Relaxed crystal structures

Li4FeH6 (Im-3m), relaxed in r2SCAN:
{"group": "Im-3m", "cell": {"a": 5.731}, "sites": [["Li", "8c", 0.25, 0.25, 0.25], ["Fe", "2a", 0, 0, 0], ["H", "12e", 0.2788, 0, 0]]}

Li2CoH7 (Imm2), relaxed in r2SCAN:
{"group": "Imm2", "cell": {"a": 4.52, "b": 6.859, "c": 4.5}, "sites": [["Li", "4d", 0, 0.2749, 0.54], ["Co", "2a", 0, 0, 0.0784], ["H", "2a", 0, 0, 0.3984], ["H", "4c", 0.279, 0, 0.2478], ["H", "4c", 0.2142, 0, 0.8274], ["H", "4d", 0, 0.2211, 0.0679]]}

Li2CoH7 (Fmm2), relaxed in r2SCAN:
{"group": "Fmm2", "cell": {"a": 6.64, "b": 6.831, "c": 6.024}, "sites": [["Li", "8b", 0.25, 0.25, 0], ["Co", "4a", 0, 0, 0.2314], ["H", "4a", 0, 0, 0.4753], ["H", "8c", 0, 0.2219, 0.2403], ["H", "8d", 0.0697, 0, 0.9909], ["H", "8d", 0.2249, 0, 0.2561]]}

Li2CrH7 (I4/mmm), relaxed in r2SCAN:
{"group": "I4/mmm", "cell": {"a": 4.679, "c": 12.36}, "sites": [["Li", "4d", 0, 0.5, 0.25], ["Li", "4e", 0, 0, 0.3869], ["Cr", "4e", 0, 0, 0.0959], ["H", "4e", 0, 0, 0.2244], ["H", "8i", 0.2676, 0, 0], ["H", "16m", 0.2255, 0.2255, 0.1445]]}

Li2FeH6 (Imm2), relaxed in r2SCAN:
{"group": "Imm2", "cell": {"a": 7.895, "b": 3.194, "c": 5.601}, "sites": [["Li", "4c", 0.3188, 0, 0.835], ["Fe", "2a", 0, 0, 0.0912], ["H", "2b", 0, 0.5, 0.0806], ["H", "2a", 0, 0, 0.3721], ["H", "4c", 0.1975, 0, 0.1282], ["H", "4c", 0.0596, 0, 0.8283]]}

Li3FeH7 (P1), relaxed in r2SCAN:
{"group": "P1", "cell": {"a": 4.736, "b": 4.737, "c": 4.843, "alpha": 58.77, "beta": 58.17, "gamma": 87.47}, "sites": [["Li", "1a", 0.5, 0.468, 0], ["Li", "1a", 0.6978, 0.2392, 0.5208], ["Li", "1a", 0.2499, 0.713, 0.5145], ["Fe", "1a", -0.0332, -0.0025, -0.0089], ["H", "1a", 0.8943, 0.2841, 0.042], ["H", "1a", 0.2035, 0.0893, 0.0751], ["H", "1a", 0.6574, 0.0817, 0.993], ["H", "1a", 0.2113, 0.7752, 0.9529], ["H", "1a", 0.8527, 0.7971, 0.8819], ["H", "1a", 0.7041, 0.6996, 0.4524], ["H", "1a", 0.2361, 0.2867, 0.5335]]}

Li2NiH6 (P-3m1), relaxed in r2SCAN:
{"group": "P-3m1", "cell": {"a": 4.433, "c": 4.811}, "sites": [["Li", "2d", "1/3", "2/3", 0.8673], ["Ni", "1a", 0, 0, 0], ["H", "6i", 0.1545, 0.8455, 0.1851]]}

Li4Co3H12 (Im-3m), relaxed in r2SCAN:
{"group": "Im-3m", "cell": {"a": 6.341}, "sites": [["Li", "8c", 0.25, 0.25, 0.25], ["Co", "6b", 0, 0.5, 0.5], ["H", "12d", 0.25, 0, 0.5], ["H", "12e", 0.2608, 0, 0]]}
